Relaxed structures from a DFT study of the aqueous cleavage of the Si-Cl bond of Si(SiH3)3-Cl (a cluster model of silicon after a halogen's etch) by F⁻; no further explicit waters

They can include metastable forms and fragments. Learned potentials proposed many of the starting structures.

The reactants' complex (1 Cl, 1 F, 9 H and 4 Si atoms, charge -1, singlet), relaxed in B3LYP-D4 in a continuum of water:
15
pbc="F F F"
Si 1.627 -0.925 1.035
Si 0.332 0.587 -0.209
Si -1.828 0.902 0.653
Si 0.302 0.049 -2.493
Cl 1.313 2.471 -0.058
F -1.482 -2.057 3.633
H 1.016 -2.277 0.956
H 1.693 -0.49 2.454
H 3.001 -0.97 0.472
H -2.583 -0.374 0.565
H -2.526 1.944 -0.144
H -1.75 1.339 2.07
H 1.693 -0.033 -3.008
H -0.438 1.094 -3.246
H -0.371 -1.262 -2.678

The products' complex (1 Cl, 1 F, 9 H and 4 Si atoms, charge -1, singlet), relaxed in B3LYP-D4 in a continuum of water:
15
pbc="F F F"
Si 2.074 -0.714 -0.644
Si 0.111 0.483 -0.204
Si -1.769 -0.165 -1.438
Si -0.288 0.951 2.055
Cl -0.474 -2.061 0.846
F 0.463 2.013 -0.844
H 1.834 -1.87 -1.548
H 2.72 -1.204 0.601
H 3.072 0.166 -1.327
H -2.131 0.903 -2.421
H -2.96 -0.37 -0.573
H -1.526 -1.401 -2.225
H -1.671 0.595 2.466
H -0.128 2.417 2.309
H 0.675 0.256 2.949

A reactant or product on its own (1 Cl, 9 H and 4 Si atoms, singlet), relaxed in B3LYP-D4 in a continuum of water:
14
pbc="F F F"
Si 0.657 1.879 1.065
Si -0.379 0.236 -0.254
Si 1.07 -0.647 -1.876
Si -1.388 -1.443 1.04
Cl -1.948 1.209 -1.313
H -0.328 2.46 2.014
H 1.196 2.957 0.197
H 1.77 1.257 1.828
H 1.616 0.451 -2.715
H 2.188 -1.349 -1.195
H 0.336 -1.608 -2.739
H -2.103 -2.399 0.157
H -0.334 -2.166 1.799
H -2.352 -0.836 1.992
